Relaxed structures: P63/mmc V2AlC(10-10) on P63/mmc Cr2AlC(10-10)

1 cell of V2AlC(10-10) on 1 of Cr2AlC(10-10), with [1-210] along [1-210]; the film is strained by −1.9% and −3.8% in the plane and +2.0% along its normal. The learned potential PET-MAD placed the film on the substrate, for up to three pairs of terminations. DFT then relaxed up to 6 Å on each side of the interface, with the rest of the substrate held and the rest of the film rigid, and the same atoms of each slab alone.

The interface (20 Al, 20 C, 20 Cr and 20 V atoms), relaxed in r2SCAN+rVV10:
80
Lattice="2.8242 0 0 0 12.6033 0 0 0 38.4" pbc="T T F"
Al 0.001 9.453 6.609
Cr 1.414 7.415 7.5
Cr 1.412 11.487 7.503
C 2.824 0.086 7.949
C 0.002 6.215 7.947
Cr 1.413 1.02 8.898
Cr 1.414 5.283 8.899
Al 1.413 9.451 8.964
Al 0 3.152 9.562
Cr 0.001 7.343 9.687
Cr 0.004 11.563 9.688
C 1.414 0.038 10.502
C 1.413 6.263 10.503
Cr 0.001 1.098 11.324
Cr 0.002 5.206 11.323
Al 0 9.45 11.338
Al 1.412 3.148 12.101
Cr 1.413 7.364 12.123
Cr 1.415 11.543 12.121
C 0 0 12.922
C 0 6.302 12.922
Cr 1.412 1.067 13.745
Cr 1.412 5.235 13.745
Al 1.412 9.454 13.75
Al 0 3.151 14.536
Cr 0 7.367 14.553
Cr 0 11.539 14.553
C 1.412 0.003 15.36
C 1.412 6.3 15.36
Cr 2.824 1.078 16.177
Cr 2.824 5.226 16.178
Al 2.824 9.454 16.191
Al 1.412 3.152 16.994
Cr 1.411 7.355 16.983
Cr 1.412 11.553 16.984
C 2.824 0.027 17.796
C 2.824 6.279 17.796
Cr 1.411 1.081 18.631
Cr 1.411 5.224 18.631
Al 1.411 9.455 18.594
Al 2.824 3.153 19.442
V 2.823 7.383 19.455
V 2.823 11.527 19.455
C 1.411 0.022 20.288
C 1.411 6.284 20.288
V 2.823 1.119 21.125
V 2.823 5.188 21.125
Al 2.822 9.455 21.113
Al 1.411 3.153 22.03
V 1.411 7.385 21.979
V 1.41 11.525 21.979
C 2.822 0.026 22.822
C 2.823 6.281 22.822
Al 1.41 9.455 23.622
V 1.41 1.11 23.69
V 1.411 5.197 23.691
V 2.823 7.397 24.501
V 2.822 11.514 24.501
Al 2.823 3.154 24.581
C 1.409 0.003 25.37
C 1.411 6.304 25.372
Al 2.823 9.456 26.149
V 2.822 1.095 26.241
V 2.824 5.213 26.243
V 1.411 7.435 27.015
V 1.411 11.476 27.016
Al 1.411 3.152 27.111
C 2.824 6.372 27.895
C 2.823 12.539 27.895
Al 1.414 9.454 28.606
V 1.412 1.038 28.777
V 1.413 5.268 28.775
V 0.001 7.498 29.543
V 0 11.408 29.541
Al 2.824 3.153 29.569
C 1.414 6.522 30.515
C 1.412 12.381 30.513
V 0.002 0.996 31.075
V 0.003 5.306 31.075
Al 1.412 3.15 31.912

The slab of P63/mmc Cr2AlC(10-10) alone (10 Al, 10 C and 20 Cr atoms), relaxed in r2SCAN+rVV10:
40
Lattice="2.8242 0 0 0 12.6033 0 0 0 25.92" pbc="T T F"
Al 0.001 9.453 6.621
Cr 1.414 7.415 7.512
Cr 1.412 11.487 7.514
C 2.824 0.086 7.961
C 0.002 6.215 7.958
Cr 1.413 1.02 8.909
Cr 1.414 5.283 8.911
Al 1.413 9.451 8.976
Al 0 3.152 9.574
Cr 0.001 7.343 9.698
Cr 0.004 11.563 9.7
C 1.414 0.038 10.513
C 1.413 6.263 10.514
Cr 0.001 1.098 11.336
Cr 0.002 5.206 11.335
Al 0 9.45 11.35
Al 1.412 3.148 12.113
Cr 1.413 7.364 12.135
Cr 1.415 11.543 12.133
C 0 0 12.934
C 0 6.302 12.934
Cr 1.412 1.059 13.755
Cr 1.412 5.242 13.755
Al 1.413 9.453 13.804
Al 0 3.151 14.527
Cr 0 7.391 14.544
Cr 0.001 11.514 14.544
C 1.413 6.344 15.381
C 1.413 12.561 15.382
Cr 0 1.055 16.167
Cr 0 5.247 16.167
Al 0 9.453 16.377
Al 1.412 3.151 16.893
Cr 1.413 7.296 17.006
Cr 1.413 11.609 17.006
C 0 6.35 17.95
C 0 12.556 17.95
Cr 1.412 1.149 18.398
Cr 1.413 5.153 18.398
Al 0 3.151 19.357

The strained slab of P63/mmc V2AlC(10-10) alone (10 Al, 10 C and 20 V atoms), relaxed in r2SCAN+rVV10:
40
Lattice="2.8242 0 0 0 12.6033 0 0 0 26.88" pbc="T T F"
Al 1.408 9.46 6.717
V 2.82 7.382 7.677
V 2.82 11.538 7.677
C 1.408 0.162 8.241
C 1.408 6.154 8.242
V 2.819 1.132 9.217
V 2.82 5.185 9.217
Al 2.819 9.46 9.227
V 1.407 7.351 10.032
V 1.407 11.569 10.032
Al 1.408 3.159 10.092
C 2.819 0.061 10.899
C 2.819 6.257 10.899
Al 1.407 9.46 11.671
V 1.407 1.126 11.778
V 1.407 5.191 11.778
Al 2.819 3.159 12.649
V 2.819 7.395 12.555
V 2.818 11.526 12.554
C 1.406 0.008 13.441
C 1.407 6.309 13.442
Al 2.82 9.461 14.219
V 2.819 1.1 14.312
V 2.82 5.218 14.313
V 1.407 7.44 15.085
V 1.408 11.482 15.086
Al 1.408 3.157 15.181
C 2.82 6.377 15.965
C 2.819 12.544 15.965
Al 1.41 9.46 16.676
V 1.408 1.043 16.848
V 1.41 5.273 16.845
Al 2.82 3.158 17.64
V 2.822 7.503 17.614
V 2.821 11.413 17.611
C 1.41 6.527 18.585
C 1.409 12.386 18.584
V 2.822 1.001 19.145
V 2.824 5.311 19.145
Al 1.408 3.155 19.982
